Relaxed crystal structures

TlLuW2O8 (C2/c), relaxed in r2SCAN:
{"group": "C2/c", "cell": {"a": 10.679, "b": 10.344, "c": 7.484, "beta": 130.71}, "sites": [["Tl", "4e", 0, 0.2051, 0.25], ["Lu", "4e", 0, 0.7735, 0.25], ["W", "8f", 0.1973, 0.4989, 0.7314], ["O", "8f", 0.0218, 0.3909, 0.966], ["O", "8f", 0.1289, 0.0852, 0.6937], ["O", "8f", 0.1901, 0.427, 0.4415], ["O", "8f", 0.2198, 0.1567, 0.1215]]}

NaLuW2O8 (I-4), relaxed in r2SCAN:
{"group": "I-4", "cell": {"a": 5.149, "c": 11.103}, "sites": [["W", "2a", 0, 0, 0], ["W", "2c", 0, 0.5, 0.25], ["Na", "2b", 0, 0, 0.5], ["Lu", "2d", 0, 0.5, 0.75], ["O", "8g", 0.2448, 0.151, 0.0908], ["O", "8g", 0.7552, 0.3306, 0.1668]]}

RbAlW2O8 (P-3m1), relaxed in r2SCAN:
{"group": "P-3m1", "cell": {"a": 5.584, "c": 7.457}, "sites": [["Al", "1a", 0, 0, 0], ["Rb", "1b", 0, 0, 0.5], ["W", "2d", "1/3", "2/3", 0.2225], ["O", "2d", "1/3", "2/3", 0.4558], ["O", "6i", 0.1578, 0.3156, 0.1486]]}

CsAlW2O8 (P-3m1), relaxed in r2SCAN:
{"group": "P-3m1", "cell": {"a": 5.596, "c": 8.102}, "sites": [["Al", "1a", 0, 0, 0], ["Cs", "1b", 0, 0, 0.5], ["W", "2d", "1/3", "2/3", 0.2032], ["O", "2d", "1/3", "2/3", 0.418], ["O", "6i", 0.158, 0.316, 0.1361]]}

BaSrW2O8 (I-4), relaxed in r2SCAN:
{"group": "I-4", "cell": {"a": 5.544, "c": 12.309}, "sites": [["W", "2a", 0, 0, 0], ["W", "2c", 0, 0.5, 0.25], ["Ba", "2b", 0, 0, 0.5], ["Sr", "2d", 0, 0.5, 0.75], ["O", "8g", 0.2353, 0.1237, 0.082], ["O", "8g", 0.7708, 0.3577, 0.1711]]}

KAlW2O8 (P-3m1), relaxed in r2SCAN:
{"group": "P-3m1", "cell": {"a": 5.571, "c": 6.999}, "sites": [["Al", "1a", 0, 0, 0], ["K", "1b", 0, 0, 0.5], ["W", "2d", "1/3", "2/3", 0.2388], ["O", "2d", "1/3", "2/3", 0.4875], ["O", "6i", 0.1576, 0.3152, 0.159]]}

CsLuW2O8 (P-3m1), relaxed in r2SCAN:
{"group": "P-3m1", "cell": {"a": 5.977, "c": 8.156}, "sites": [["Cs", "1a", 0, 0, 0], ["Lu", "1b", 0, 0, 0.5], ["W", "2d", "1/3", "2/3", 0.2691], ["O", "2d", "1/3", "2/3", 0.056], ["O", "6i", 0.1693, 0.8307, 0.3386]]}

CsInW2O8 (P-3m1), relaxed in r2SCAN:
{"group": "P-3m1", "cell": {"a": 5.9, "c": 8.127}, "sites": [["In", "1a", 0, 0, 0], ["Cs", "1b", 0, 0, 0.5], ["W", "2d", "1/3", "2/3", 0.2246], ["O", "2d", "1/3", "2/3", 0.4384], ["O", "6i", 0.1669, 0.3338, 0.157]]}

CsAlW2O8 (R-3m), relaxed in r2SCAN:
{"group": "R-3m", "cell": {"a": 5.562, "c": 26.621}, "sites": [["Al", "3a", 0, 0, 0], ["Cs", "3b", 0, 0, 0.5], ["W", "6c", 0, 0, 0.2708], ["O", "6c", 0, 0, 0.205], ["O", "18h", 0.8417, 0.1583, 0.0414]]}

KAlW2O8 (R-3m), relaxed in r2SCAN:
{"group": "R-3m", "cell": {"a": 5.544, "c": 25.408}, "sites": [["Al", "3a", 0, 0, 0], ["K", "3b", 0, 0, 0.5], ["W", "6c", 0, 0, 0.2674], ["O", "6c", 0, 0, 0.1985], ["O", "18h", 0.842, 0.158, 0.0435]]}

CsAlW2O8 (Cmcm), relaxed in r2SCAN:
{"group": "Cmcm", "cell": {"a": 3.754, "b": 21.723, "c": 8.722}, "sites": [["Cs", "4c", 0, 0.5062, 0.25], ["Al", "4c", 0, 0.2622, 0.25], ["W", "8f", 0, 0.85, 0.4436], ["O", "4c", 0, 0.7803, 0.25], ["O", "4c", 0, 0.8969, 0.25], ["O", "8f", 0, 0.3337, 0.402], ["O", "8f", 0, 0.207, 0.4058], ["O", "8f", 0, 0.9182, 0.5476]]}
